Relaxed structures from a DFT study of an O vacancy near the interface of amorphous SiO2 on amorphous InGaZnO4 (model 2)

They can include metastable forms and reference structures, such as a clean host or a free molecule. Learned potentials proposed many of the starting structures, and made any amorphous part.

A periodic cell (Ga40In40O299Si70Zn40, charge +2), relaxed in HSE06:
489
Lattice="11 11 0 -11 11 0 0 0 26.7144" pbc="T T T"
In -0.051 9.109 0.03
In -2.782 16.683 0.017
O -7.529 9 0.053
In -0.001 19.99 0.136
O 3.596 9.165 0.17
Zn 9.089 12.133 0.228
O 7.067 12.297 0.206
O -4.316 12.405 0.196
Zn -2.427 12.077 0.418
O -3.576 3.793 0.453
Zn -0.271 3.552 0.6
O 6.545 6.896 0.627
O -3.874 14.883 0.562
O -4.244 6.811 0.725
O -4.172 9.402 0.846
Zn -5.302 10.915 0.777
O 6.853 9.465 0.864
O -1.3 10.665 0.859
O 9.802 10.533 1.005
Ga -8.501 10.544 1.095
Ga 2.511 10.646 1.055
Zn 5.912 11.134 1.147
Zn -0.477 14.93 1.071
Zn 2.631 7.641 1.229
Zn 2.687 18.544 1.209
O -1.192 7.99 1.39
O -1.237 18.838 1.387
O 1.462 12.068 1.602
O -1.575 13.405 1.58
Zn 2.353 2.599 1.721
O 3.923 6.315 1.687
O 3.998 17.257 1.732
O -1.417 2.414 1.785
O 1.451 9.312 1.793
O -6.826 10.959 1.798
O 1.451 20.163 1.768
O 4.172 11.116 1.856
O 1.012 4.122 2.017
O -1.928 5.37 2.022
O -1.968 16.294 1.998
Zn 2.268 13.616 2.05
O -9.357 11.886 2.162
In -2.529 9.275 2.293
In 8.507 9.255 2.268
Zn -0.414 11.839 2.292
O 0.964 15.187 2.301
Zn -0.315 6.606 2.351
Zn -0.246 17.606 2.42
Zn -0.408 0.758 2.459
In -3.057 3.422 2.589
In -5.237 6.654 2.59
In 5.7 6.676 2.566
In -3.145 14.423 2.608
O 1.487 6.921 2.89
O -7.476 14.386 2.963
O 1.538 17.904 2.988
O 3.535 14.41 3.096
In 2.817 5.3 3.169
In 2.874 16.342 3.267
O 7.463 7.644 3.403
O -3.528 7.653 3.441
O -4.404 13.043 3.434
O 6.61 13.034 3.379
Ga -6.42 10.286 3.495
Ga 4.509 10.312 3.516
O 8.915 10.836 3.534
O -2.062 10.906 3.461
O -4.227 5.074 3.631
Ga 1.624 8.655 3.62
O -4.249 16.098 3.621
Ga 1.668 19.645 3.65
O 3.513 8.795 3.721
O 6.327 10.238 3.713
In 0.089 3.635 3.801
Ga -2.495 5.987 3.79
O -7.453 8.792 3.75
O -4.615 10.201 3.757
Ga -2.52 16.981 3.781
Zn -6.211 13.439 4.035
O 0.264 12.657 4.064
Zn 4.843 13.43 4.105
In 0.139 14.677 4.146
O 0.166 1.671 4.237
Zn -9.067 11.876 4.304
O -1.837 4.079 4.354
O 4.435 6.294 4.39
O -0.926 6.726 4.396
Ga 7.361 11.684 4.438
O -1.869 15.029 4.355
O 4.468 17.3 4.447
O -0.921 17.643 4.393
O -7.112 11.649 4.519
Ga -3.645 11.687 4.454
O 0.932 10.064 4.628
O 3.849 11.659 4.592
Zn 1.913 11.871 4.643
O 0.929 21.052 4.604
O 1.546 4.695 5.052
Zn -4.103 8.684 5.13
Zn 6.893 8.687 5.089
Zn -0.899 11.118 5.081
Zn 10.091 11.13 5.141
O 1.597 15.763 5.205
Ga -5.283 16.183 5.322
Ga 5.766 16.178 5.335
Ga 3.7 7.736 5.442
Ga -7.277 7.754 5.491
O 1.774 7.82 5.524
O -2.332 12.36 5.633
O 8.638 12.372 5.642
O -6.443 14.7 5.593
O 1.788 18.839 5.569
O 4.599 14.697 5.664
O 5.046 9.018 5.936
O -5.947 9.034 5.986
Ga 2.758 3.677 6.13
In 0.245 6.376 6.104
O -4.353 6.748 6.134
O 6.634 6.749 6.113
O -2.647 9.587 6.058
O 8.308 9.575 6.076
O -4.796 11.979 6.242
O 6.202 11.989 6.235
O -8.663 12.868 6.242
Ga 2.82 14.726 6.232
In 0.232 17.448 6.166
O 2.282 12.943 6.309
In -1.964 3.273 6.387
O -3.922 4.246 6.39
In -2.052 14.273 6.414
O -3.979 15.254 6.404
Ga 1.102 9.511 6.484
In -6.651 11.07 6.536
Ga 1.104 20.532 6.471
In 4.417 11.011 6.581
O 0.007 0.015 6.908
O 0.031 11.045 6.872
O 3.95 6.71 7.013
O -1.439 5.336 7.068
O -1.473 16.352 7.062
O 3.945 17.717 7.059
Ga -3.244 5.816 7.313
O -8.289 9.918 7.269
O 2.717 9.912 7.262
Zn -3.11 11.416 7.293
Zn 7.899 11.437 7.304
Zn -4.869 13.714 7.276
Zn 6.171 13.736 7.288
O -0.161 14.086 7.331
Ga -3.28 16.83 7.321
Ga 0.891 1.536 7.397
O -0.124 3.057 7.377
O -0.126 8.372 7.436
O -0.147 19.367 7.434
Zn -5.436 7.744 7.52
Zn 5.544 7.757 7.492
Ga 0.841 12.563 7.468
Ga -1.953 8.859 7.562
Ga -1.977 19.866 7.578
O 2.806 4.162 7.888
O 2.81 15.183 7.984
O -2.967 13.3 8.134
O 8.049 13.312 8.131
O 1.045 6.128 8.152
O 1.027 17.139 8.19
O -2.784 7.416 8.322
O -2.811 18.421 8.341
Ga 2.951 5.999 8.363
Ga 2.941 17.036 8.419
Zn -0.05 4.55 8.625
O -6.571 11.636 8.59
O 4.409 11.643 8.608
Zn -0.099 15.574 8.602
O -2.622 10.141 8.764
O 8.363 10.149 8.776
Zn -7.673 13.554 8.877
Zn 3.323 13.55 8.928
O -3.831 5.291 9.046
O 5.413 8.795 9.029
O -5.606 14.099 9.005
O 5.399 14.101 9.015
O -5.578 8.77 9.062
O -9.34 12.487 9.065
O 1.63 12.52 9.111
O -3.824 16.277 9.059
Ga 0.641 7.842 9.223
In -7.455 9.726 9.184
In 3.52 9.728 9.199
Ga 0.626 18.855 9.25
O 2.55 7.757 9.527
O 2.537 18.765 9.555
Ga -2.403 2.71 9.823
O 4.171 5.802 9.795
Ga -2.317 6.21 9.815
Ga -2.405 13.723 9.818
O 4.173 16.819 9.834
Ga -2.325 17.214 9.83
Ga -5.358 15.68 9.922
Ga 5.643 15.693 9.917
O 0.494 9.601 10.025
Zn -1.185 10.586 10.03
O -1.526 4.411 10.117
Zn 9.792 10.591 10.057
O -1.513 15.413 10.119
O 0.47 20.598 10.055
O -1.04 1.525 10.152
O -0.707 7.108 10.216
O -1.044 12.528 10.152
O -0.723 18.114 10.237
In -3.985 8.989 10.316
In 6.991 8.978 10.319
In -5.714 12.375 10.41
In 5.299 12.386 10.42
Ga 0.69 1.993 10.515
Ga 0.671 13.009 10.578
O -7.297 13.653 10.848
O 1.042 3.799 10.856
O 3.713 13.656 10.887
O 1.04 14.795 10.945
Ga 3.679 7.079 11.143
O -7.538 10.565 11.064
O 3.443 10.574 11.071
O -3.65 13.182 11.097
O 7.353 13.151 11.111
O -3.16 7.157 11.167
Ga 3.682 18.079 11.187
O -3.164 18.152 11.19
O -4.909 10.668 11.297
O 6.058 10.655 11.298
O 8.675 9.748 11.532
O -2.292 9.755 11.518
Ga 2.73 3.899 11.677
Ga 2.741 14.893 11.732
O -5.078 15.769 11.745
O 5.928 15.766 11.737
In -9.454 10.105 11.755
In 1.532 10.103 11.752
Zn -0.433 4.669 11.893
O -5.727 7.883 11.906
O 5.27 7.887 11.88
Zn -0.427 15.692 11.94
O 0.904 1.095 12.091
O 0.897 12.091 12.136
O 2.993 5.666 12.237
In -1.376 7.953 12.241
O 2.668 8.249 12.257
O 2.995 16.667 12.282
In -1.384 18.971 12.268
O 2.677 19.26 12.295
In -3.375 11.427 12.435
In 7.558 11.389 12.487
Zn -4.092 14.406 12.688
Zn 6.908 14.4 12.675
O -0.257 6.31 12.804
In -4.34 6.428 12.776
In 4.346 9.649 12.767
In -6.638 9.653 12.764
O -0.254 17.338 12.837
In -4.341 17.436 12.791
Zn 1.432 7.031 13.156
Zn 1.429 18.064 13.222
O 0.282 9.049 13.293
O 0.291 20.056 13.322
O 2.603 3.409 13.443
O -2.917 4.727 13.524
O -4.8 12.825 13.484
O 6.146 12.861 13.503
O 2.6 14.409 13.501
O -0.659 3.437 13.562
O -0.674 14.476 13.631
O -2.94 15.736 13.574
O -2.872 7.583 13.811
O 2.435 10.437 13.804
O -8.587 10.499 13.799
O -1.996 11.746 13.82
In 0.955 2.097 13.874
O 8.917 11.603 13.898
In 0.927 13.119 13.912
O -2.869 18.59 13.856
O -5.431 10.472 14.181
O 5.581 10.503 14.164
In 3.454 5.074 14.27
In 3.452 16.085 14.312
O -5.719 6.189 14.445
O 5.258 6.216 14.429
Si -1.812 4.075 14.538
Si 1.12 9.826 14.483
Si 1.124 20.856 14.501
Si -1.843 15.089 14.606
Si -5.387 11.982 14.75
Si 5.587 12.004 14.771
O 2.142 6.49 15.037
O -10.861 11.049 15.021
O 0.16 11.045 14.985
Si -1.48 10.986 15.112
O 2.169 17.52 15.1
Si 9.505 10.915 15.196
O -6.825 12.57 15.217
Si -2.828 8.104 15.339
O -2.098 9.523 15.271
O 4.139 12.521 15.292
O -2.654 2.98 15.384
O 9.008 9.411 15.441
Si -2.868 19.07 15.402
O -2.704 14.014 15.461
O -6.949 8.219 15.647
O 3.988 8.22 15.625
O 1.633 2.444 15.716
O -1.113 4.993 15.695
Si -5.696 7.196 15.748
Si 5.269 7.235 15.725
O 6.558 8.164 15.808
O 1.402 8.884 15.758
O 1.606 13.409 15.766
O -1.147 15.991 15.783
O 1.464 19.928 15.771
O -4.365 8.062 15.865
Si 2.485 7.731 16.032
O -4.391 12.103 16.032
O 6.59 12.162 16.047
Si -7.844 13.407 16.124
Si 2.538 18.774 16.078
O 3.827 3.997 16.178
Si 3.126 13.394 16.177
O 3.814 14.974 16.194
O -1.992 7.276 16.423
O 9.156 11.74 16.53
O -1.797 11.769 16.476
Si -3.016 12.816 16.492
Si 7.992 12.849 16.471
O -2.265 18.13 16.548
Si -1.58 5.838 16.996
O -5.963 6.192 16.99
O 5.053 6.227 16.975
Si -1.604 16.787 17.12
Si 4.693 4.717 17.409
Si 4.601 15.716 17.461
O 2.5 7.4 17.597
O -7.84 12.903 17.642
O -4.98 14.879 17.634
O -2.847 5.133 17.708
O 3.131 12.977 17.728
O 2.553 18.501 17.654
O 5.884 14.866 17.847
O -3.031 13.331 18.02
O 7.996 13.48 17.957
O -2.658 15.966 18.03
O -0.465 6.08 18.14
O -0.423 17.203 18.146
O 0.702 0.805 18.398
Si -3.6 3.898 18.408
O 0.782 11.72 18.476
Si -3.607 14.752 18.486
O 3.836 4.703 18.749
O 3.615 15.776 18.712
Si -8.992 12.752 18.754
Si 2.026 12.729 18.866
O 1.431 3.188 19.216
Si 2.561 7.819 19.153
Si 2.599 18.877 19.224
O -1.184 20.793 19.239
O -1.106 9.724 19.281
O 2.986 9.363 19.374
O 1.376 14.082 19.448
O -7.993 9.412 19.486
Si 10.817 11.06 19.544
Si -0.097 10.968 19.62
Si -0.162 6.476 19.684
Si -0.141 17.543 19.71
O 1.12 7.451 19.758
O 1.157 18.486 19.813
O -8.131 12.05 19.932
O -3.548 4.043 20.005
O 3.658 6.979 19.968
O 2.939 11.987 19.992
O 3.676 17.994 20.033
O -3.848 14.739 20.068
Si 3.844 5.405 20.211
Si 3.773 16.401 20.206
O -1.117 1.121 20.367
O -1.337 7.351 20.391
O -0.99 12.049 20.449
O -1.306 18.437 20.417
O 0.109 5.091 20.489
Si 2.609 10.489 20.473
Si -8.466 10.584 20.502
O 0.08 16.138 20.503
Si 1.265 3.963 20.623
Si -1.719 8.908 20.588
O -10.065 10.484 20.575
Si -1.714 19.99 20.583
O 1.022 10.397 20.67
Si 1.201 14.998 20.769
O 5.203 16.105 20.825
O -3.311 9.005 20.934
O 2.638 4.725 21.027
O 5.23 5.26 20.978
O 7.698 9.022 21.01
O 2.603 15.746 21.095
Si -4.395 4.502 21.294
Si -4.549 15.308 21.403
O 0.995 2.82 21.733
O -1.165 9.838 21.849
O 9.834 9.961 21.821
Si -1.557 11.449 21.848
Si 9.414 11.574 21.823
O 3.375 10.295 21.874
O -3.175 11.466 21.916
O -7.859 10.498 21.966
O 7.799 11.472 22.043
O 0.868 14.018 22.014
O -3.605 5.6 22.139
O -5.373 9.902 22.226
Si -3.78 9.961 22.188
O 6.294 14.2 22.197
O -3.496 16.195 22.213
Si 7.354 9.921 22.336
O -5.18 14.085 22.259
O 5.764 9.8 22.632
O -0.929 1.517 22.95
Si 4.495 10.699 22.916
Si -6.646 10.511 23
O 4.893 12.219 23.148
O -0.878 12.269 23.052
Si 0.488 2.289 23.155
Si 0.497 13.083 23.262
O -1.368 4.962 23.356
Si -2.71 5.878 23.448
O -2.098 7.378 23.357
O -2.061 18.135 23.407
O -6.22 11.982 23.534
Si 5.601 13.646 23.508
O -1.306 15.667 23.511
Si -2.64 16.61 23.51
O 1.666 11.966 23.576
Si -5.78 13.528 23.633
O 8.034 9.533 23.746
O -3.235 9.631 23.691
O -9.599 12.26 24.024
O -7.117 14.336 24.136
O 4.372 14.552 24.077
O 0.546 3.551 24.157
O 0.915 6.118 24.217
O -7.146 9.608 24.227
Si -0.193 4.941 24.439
Si -2.133 8.639 24.358
O 3.705 10.325 24.438
O 1.032 16.549 24.409
Si -2.023 19.402 24.409
O 0.359 13.991 24.596
O 3.169 7.607 24.705
O 6.683 13.553 24.717
Si -0.201 15.528 24.661
O -3.467 5.577 24.814
O -0.731 9.22 24.82
O -4.651 13.756 24.786
O -3.482 16.436 24.847
Si 2.393 11.522 24.928
O 3.255 18.051 24.92
O -0.591 19.858 24.919
Si 2.045 6.536 25.292
Si -7.021 8.457 25.339
O 5.575 8.584 25.36
Si 3.979 8.827 25.387
O -5.422 8.208 25.472
Si 2.124 17.03 25.512
Si 1.201 1.346 25.64
Si 3.385 3.636 25.639
O 3.052 12.832 25.604
Si 3.76 14.329 25.559
O 2.798 5.137 25.754
O -2.809 8.084 25.762
O -2.867 18.986 25.773
O -0.728 4.95 25.992
O 1.637 10.654 26.011
O 2.828 15.573 25.977
O -0.239 1.881 26.139
O -0.874 15.756 26.127
O 2.29 2.523 26.234
O -9.431 10.905 26.252
Si 6.541 13.732 26.332
Si -4.8 13.903 26.392
O 1.33 7.292 26.52
Si -4.229 8.141 26.519
Si 6.709 8.271 26.491
O 4.973 14.083 26.622
O -6.364 14.309 26.647
In -2.637 5.644 26.694
O 1.36 17.796 26.703

A periodic cell (Ga40In40O299Si70Zn40, charge +1, net moment 1 μB), relaxed in HSE06:
489
Lattice="11 11 0 -11 11 0 0 0 26.7144" pbc="T T T"
In -2.648 5.669 0.026
In -2.781 16.672 0.001
O 3.563 9.048 0.145
O -7.452 9.082 0.12
In 0.001 9.065 0.063
O 6.999 12.375 0.132
In -0.021 20.026 0.102
Zn 9.036 12.143 0.21
O -4.269 12.374 0.177
Zn -2.373 12.041 0.406
O -3.688 3.86 0.508
O -3.84 14.86 0.541
Zn -0.285 3.519 0.619
O -4.264 6.855 0.735
O 6.667 6.87 0.733
Zn -5.301 10.94 0.84
O -4.145 9.441 0.854
O 6.835 9.441 0.89
O -1.237 10.646 0.901
O 9.75 10.551 1
Zn 5.898 11.107 0.955
Zn -0.505 14.94 0.983
Ga 2.588 10.526 1.117
Ga -8.509 10.552 1.127
Zn 2.667 7.564 1.216
Zn 2.688 18.593 1.231
O -1.197 7.948 1.389
O -1.233 18.878 1.4
O -1.544 13.396 1.562
Zn 2.334 2.582 1.739
O 3.966 6.255 1.711
Zn 2.3 13.618 1.745
O 3.99 17.291 1.722
O -1.475 2.404 1.767
O 1.468 9.205 1.798
O -6.839 11.023 1.841
O 4.259 11.026 1.817
O 1.457 20.174 1.814
O 0.992 4.088 2.031
O -1.931 5.362 2.045
O -1.94 16.279 1.997
O 1.655 11.878 2.117
O -9.397 11.88 2.173
O 0.979 15.113 2.179
Zn -0.291 6.575 2.345
In -2.506 9.254 2.299
In 8.492 9.264 2.292
Zn -0.397 11.814 2.347
Zn -0.268 17.646 2.43
Zn -0.452 0.761 2.461
In -3.081 3.426 2.601
In -5.244 6.666 2.598
In 5.719 6.667 2.611
In -3.123 14.408 2.606
O 1.504 6.857 2.921
O -7.496 14.349 2.995
O 3.511 14.372 2.973
O 1.535 17.869 2.969
In 2.845 5.273 3.201
In 2.885 16.3 3.224
O 7.482 7.625 3.445
O -4.401 13.031 3.421
O 6.61 13.029 3.395
O -3.526 7.653 3.451
Ga -6.442 10.284 3.515
Ga 4.579 10.271 3.498
O -2.081 10.885 3.474
O -4.228 5.079 3.634
Ga 1.642 8.608 3.625
O 8.934 10.843 3.552
O -4.236 16.072 3.635
O 3.541 8.771 3.718
Ga 1.661 19.623 3.66
In 0.09 3.638 3.834
Ga -2.492 5.988 3.802
O -7.454 8.775 3.75
O -4.64 10.195 3.77
O 6.381 10.194 3.769
Ga -2.505 16.959 3.787
Zn -6.205 13.418 4.047
Zn 4.803 13.417 4.012
In 0.157 14.662 4.042
O 0.151 12.655 4.152
O 0.152 1.671 4.258
Zn 1.92 11.839 4.266
Zn -9.089 11.863 4.306
O -1.849 15.027 4.343
O -1.843 4.073 4.372
O 4.448 6.276 4.419
O -0.92 6.718 4.408
Ga -3.653 11.671 4.447
O 4.463 17.282 4.433
O -0.912 17.642 4.402
O -7.136 11.642 4.54
O 3.87 11.635 4.516
Ga 7.358 11.684 4.451
O 0.925 10.032 4.598
O 0.931 21.035 4.629
O 1.549 4.679 5.083
Zn -4.116 8.679 5.133
Zn 6.902 8.679 5.126
Zn -0.906 11.122 5.099
Zn 10.088 11.119 5.165
O 1.599 15.725 5.151
Ga -5.268 16.162 5.337
Ga 5.758 16.155 5.327
Ga -7.276 7.73 5.482
Ga 3.714 7.734 5.457
O 1.788 7.807 5.529
O -2.367 12.344 5.642
O -6.437 14.683 5.607
O 4.586 14.675 5.589
O 1.791 18.812 5.564
O 8.627 12.359 5.665
O -5.961 9.022 5.989
O 5.037 9.023 5.961
Ga 2.765 3.659 6.15
In 0.249 6.375 6.114
O -4.357 6.732 6.133
O 6.635 6.734 6.136
O -2.669 9.575 6.072
O 8.329 9.566 6.101
O 2.315 12.872 6.223
Ga 2.813 14.661 6.174
In 0.249 17.407 6.156
O -4.819 11.97 6.255
O 6.184 11.968 6.253
O -8.663 12.854 6.275
In -1.972 3.26 6.399
O -3.939 4.232 6.404
In -2.019 14.252 6.394
O -3.958 15.235 6.405
Ga 1.098 9.515 6.452
In -6.671 11.067 6.549
In 4.336 11.062 6.53
Ga 1.104 20.517 6.483
O -10.995 11 6.932
O 0.004 11.011 6.884
O 3.95 6.705 7.031
O -1.446 5.326 7.083
O -1.458 16.328 7.065
O 3.953 17.698 7.052
Ga -3.254 5.805 7.318
O -8.294 9.901 7.286
O 2.701 9.907 7.258
Zn -3.125 11.402 7.293
Zn 7.874 11.406 7.31
Zn -4.854 13.703 7.283
Zn 6.172 13.704 7.285
O -0.135 14.059 7.316
Ga -3.265 16.809 7.325
Ga 0.884 1.525 7.419
O -0.135 3.043 7.398
O -0.124 8.355 7.428
Ga 0.878 12.531 7.386
O -0.129 19.346 7.447
Zn -5.441 7.737 7.514
Zn 5.547 7.755 7.5
Ga -1.948 8.85 7.561
Ga -1.954 19.85 7.594
O 2.809 4.152 7.905
O 2.826 15.144 7.925
O -2.956 13.292 8.132
O 8.049 13.293 8.143
O 1.046 6.12 8.164
O 1.043 17.109 8.188
O -2.784 7.41 8.329
O -2.785 18.399 8.343
Ga 2.952 5.989 8.373
Ga 2.95 16.986 8.392
Zn -0.064 4.549 8.626
O -6.584 11.629 8.606
O 4.402 11.64 8.592
Zn -0.082 15.536 8.594
O -2.624 10.129 8.768
O 8.365 10.128 8.792
Zn -7.677 13.541 8.89
Zn 3.325 13.528 8.898
O 5.417 8.773 9.049
O -5.602 14.088 9.012
O 5.408 14.087 9.013
O -3.83 5.286 9.057
O -5.578 8.752 9.065
O -9.351 12.484 9.09
O 1.627 12.506 9.063
O -3.821 16.267 9.064
Ga 0.642 7.837 9.22
In -7.45 9.713 9.194
In 3.533 9.721 9.175
Ga 0.642 18.837 9.25
O 2.551 7.754 9.538
O 2.549 18.752 9.555
Ga -2.403 2.707 9.829
O 4.167 5.79 9.808
Ga -2.314 6.206 9.819
Ga -2.405 13.712 9.816
O 4.157 16.781 9.827
Ga -2.312 17.201 9.828
Ga -5.357 15.673 9.922
Ga 5.645 15.676 9.918
O 0.49 9.592 10.026
Zn -1.181 10.586 10.024
O -1.526 4.406 10.134
Zn 9.801 10.584 10.056
O -1.509 15.401 10.117
O 0.475 20.587 10.056
O -1.046 1.519 10.184
O -0.702 7.102 10.223
O -1.046 12.522 10.163
O -0.705 18.099 10.242
In -3.969 8.988 10.296
In 7.002 8.975 10.322
In -5.718 12.371 10.418
In 5.292 12.372 10.407
Ga 0.682 1.996 10.54
Ga 0.681 12.999 10.535
O 1.035 3.797 10.892
O 3.704 13.643 10.864
O -7.297 13.656 10.861
O 1.043 14.79 10.91
Ga 3.679 7.081 11.144
O -7.535 10.561 11.073
O 3.453 10.565 11.053
O -3.647 13.172 11.102
O 7.349 13.157 11.116
O -3.154 7.157 11.174
O -3.152 18.146 11.184
Ga 3.673 18.072 11.165
O -4.91 10.656 11.286
O 6.068 10.657 11.299
O 8.683 9.746 11.539
O -2.29 9.752 11.518
Ga 2.731 3.9 11.692
In 1.542 10.104 11.738
Ga 2.742 14.891 11.703
O -5.074 15.764 11.746
O 5.927 15.762 11.741
In -9.454 10.108 11.753
Zn -0.438 4.671 11.921
O -5.737 7.868 11.901
O 5.276 7.883 11.877
Zn -0.421 15.679 11.923
O 0.911 1.098 12.115
O 0.908 12.095 12.107
O 2.991 5.672 12.247
In -1.37 7.957 12.245
O 2.677 8.255 12.271
O 2.985 16.663 12.265
In -1.374 18.962 12.259
O 2.669 19.252 12.287
In -3.389 11.411 12.437
In 7.58 11.401 12.47
Zn -4.084 14.402 12.683
Zn 6.904 14.398 12.685
O -0.251 6.317 12.822
In -4.335 6.431 12.773
In -6.643 9.635 12.768
In 4.356 9.651 12.753
O -0.255 17.32 12.837
In -4.335 17.433 12.78
Zn 1.438 7.04 13.173
Zn 1.433 18.042 13.197
O 0.286 9.061 13.287
O 0.28 20.063 13.305
O 2.601 3.419 13.462
O -4.816 12.833 13.482
O 6.161 12.848 13.508
O 2.617 14.401 13.472
O -0.67 3.446 13.61
O -2.929 4.723 13.555
O -0.663 14.457 13.619
O -2.928 15.727 13.567
O -2.859 7.578 13.826
O -8.58 10.477 13.802
O 2.427 10.47 13.791
O -2.865 18.589 13.84
In 0.951 2.109 13.896
O 8.931 11.645 13.889
O -2.046 11.687 13.858
In 0.952 13.107 13.892
O -5.424 10.477 14.167
O 5.571 10.489 14.166
In 3.457 5.087 14.276
In 3.459 16.077 14.289
O -5.723 6.199 14.427
O 5.265 6.226 14.418
Si 1.12 9.846 14.473
Si 1.116 20.849 14.489
Si -1.834 4.072 14.582
Si -1.827 15.081 14.593
Si -5.392 11.984 14.745
Si 5.592 11.989 14.769
O -10.854 11.055 15.011
O 0.153 11.058 14.985
O 2.155 6.503 15.067
Si -1.484 10.955 15.144
O 2.164 17.501 15.083
Si 9.51 10.938 15.18
O -6.835 12.547 15.229
O -2.026 9.463 15.34
O 4.149 12.526 15.283
O -2.69 2.989 15.433
Si -2.838 8.085 15.36
O 8.999 9.435 15.401
Si -2.859 19.083 15.38
O -2.684 14.003 15.451
O -6.972 8.222 15.612
O 4.004 8.235 15.616
O 1.642 2.444 15.738
Si -5.705 7.218 15.72
Si 5.28 7.244 15.714
O 1.415 8.905 15.745
O 1.626 13.434 15.743
O -1.144 4.981 15.754
O -4.399 8.123 15.817
O 6.572 8.168 15.801
O -1.137 15.993 15.766
O 1.433 19.906 15.753
Si 2.501 7.761 16.043
O -4.4 12.119 16.03
O 6.591 12.123 16.05
Si 2.521 18.764 16.05
Si -7.833 13.41 16.135
O 3.86 3.991 16.161
Si 3.143 13.408 16.166
O 3.845 14.984 16.177
O -2.13 7.203 16.491
O -1.817 11.749 16.499
O 9.169 11.749 16.524
Si -3.017 12.819 16.49
Si 7.976 12.828 16.497
O -2.227 18.157 16.519
O -5.929 6.211 16.967
O 5.073 6.229 16.957
Si -1.605 5.805 17.072
Si -1.602 16.8 17.094
Si 4.668 4.739 17.416
Si 4.629 15.737 17.444
O 2.523 7.487 17.616
O 2.553 18.506 17.626
O -7.815 12.943 17.668
O 3.142 12.99 17.714
O -5.037 14.894 17.764
O -2.778 5.048 17.886
O 5.899 14.882 17.854
O -3.046 13.358 18.009
O 7.95 13.407 18.001
O -2.691 15.991 17.97
O -0.435 17.203 18.139
O -0.45 6.13 18.155
O 0.756 0.803 18.411
O 0.762 11.778 18.445
Si -3.617 3.821 18.5
Si -3.6 14.778 18.503
O 3.708 4.792 18.683
O 3.626 15.828 18.679
Si -8.961 12.772 18.784
Si 2.022 12.766 18.845
Si 2.566 7.894 19.178
Si 2.584 18.922 19.185
O -1.134 20.804 19.247
O 1.432 3.191 19.257
O -1.119 9.763 19.264
O 2.985 9.431 19.427
O -8.003 9.459 19.428
O 1.387 14.146 19.387
Si -0.123 11.026 19.586
Si 10.86 11.071 19.559
Si -0.145 6.518 19.703
Si -0.143 17.577 19.693
O 1.124 7.506 19.766
O 1.137 18.548 19.768
O 3.648 7.032 19.988
O 2.911 12.047 19.995
O -8.094 12.075 19.964
O 3.653 18.054 20.01
O -3.648 3.87 20.106
O -3.723 14.783 20.103
Si 3.818 5.449 20.164
Si 3.79 16.465 20.166
O -1.069 1.146 20.36
O -1.318 7.396 20.412
O -1.038 12.102 20.401
O -1.306 18.455 20.415
O 0.135 5.13 20.504
Si -8.436 10.597 20.505
Si 2.58 10.56 20.523
O 0.115 16.184 20.493
Si -1.704 8.956 20.589
O -10.031 10.511 20.611
O 0.983 10.472 20.645
Si -1.699 20.014 20.588
Si 1.279 3.987 20.655
Si 1.239 15.042 20.721
O 5.261 5.274 20.796
O 5.243 16.239 20.752
O 2.664 4.744 21.034
O -3.293 9.034 20.951
O 7.716 9.065 20.967
O 2.641 15.782 21.063
Si -4.514 15.414 21.361
Si 6.498 15.451 21.351
O 1.012 2.859 21.779
O -1.16 9.91 21.839
O 9.84 9.988 21.828
Si -1.565 11.519 21.822
Si 9.416 11.598 21.803
O -3.182 11.502 21.933
O -7.802 10.439 21.953
O 3.237 10.401 21.96
O 7.8 11.534 21.95
O 0.918 14.042 21.951
O -3.634 5.482 22.203
Si -3.739 9.981 22.22
Si 7.285 10 22.249
O 5.912 14.245 22.245
O -3.553 16.398 22.168
O -5.33 9.888 22.295
O -5.147 14.247 22.276
O 5.697 9.876 22.358
O -0.939 1.532 22.944
Si -6.598 10.588 22.989
Si 4.425 10.602 23.009
O -0.892 12.391 22.995
Si 0.484 2.276 23.177
O 4.844 12.121 23.336
Si 0.455 13.242 23.251
O -1.392 4.93 23.398
O -2.133 7.354 23.366
O -6.181 12.097 23.36
O -1.34 15.927 23.442
O -2.158 18.332 23.371
Si -2.734 5.846 23.487
Si -2.712 16.808 23.474
Si -5.752 13.62 23.61
Si 5.343 13.622 23.595
O -3.159 9.657 23.709
O 7.89 9.668 23.726
O -9.614 12.221 24.031
O 1.542 12.256 23.972
O 0.52 3.504 24.213
O -7.103 14.362 24.167
O 4.029 14.403 24.196
O 0.897 6.05 24.261
O -7.073 9.872 24.343
Si -2.102 8.616 24.374
O 3.927 9.94 24.386
O 1.003 16.8 24.351
Si -2.109 19.581 24.395
Si -0.221 4.896 24.483
O 0.256 14.27 24.489
Si -0.247 15.801 24.594
O 6.502 13.745 24.732
O 3.2 7.387 24.777
O -0.688 9.159 24.847
O -4.628 13.771 24.78
O -3.512 16.539 24.821
O 3.208 18.329 24.806
O -3.48 5.595 24.867
O -0.679 20.073 24.879
Si 2.025 6.427 25.356
O 5.595 8.307 25.443
Si -6.988 8.633 25.359
Si 4.016 8.668 25.365
Si 2.092 17.326 25.43
O -5.408 8.277 25.465
Si 1.385 12.267 25.605
Si 1.183 1.285 25.651
Si 3.385 3.56 25.684
Si 3.569 14.546 25.732
O -2.803 8.095 25.777
O -2.836 19.064 25.79
O 2.709 5.007 25.871
O -0.77 4.909 26.029
O 2.863 15.966 25.984
O -0.852 15.952 26.102
O -0.241 1.848 26.162
O 2.324 2.404 26.249
O 1.631 10.81 26.235
O -9.478 10.837 26.273
O 2.486 13.378 26.252
Si 6.424 13.835 26.349
Si -4.772 13.869 26.389
Si -4.224 8.182 26.526
Si 6.743 8.216 26.542
O 1.296 7.199 26.57
O 1.323 18.112 26.608
O -6.342 14.236 26.669
O 4.847 14.167 26.677
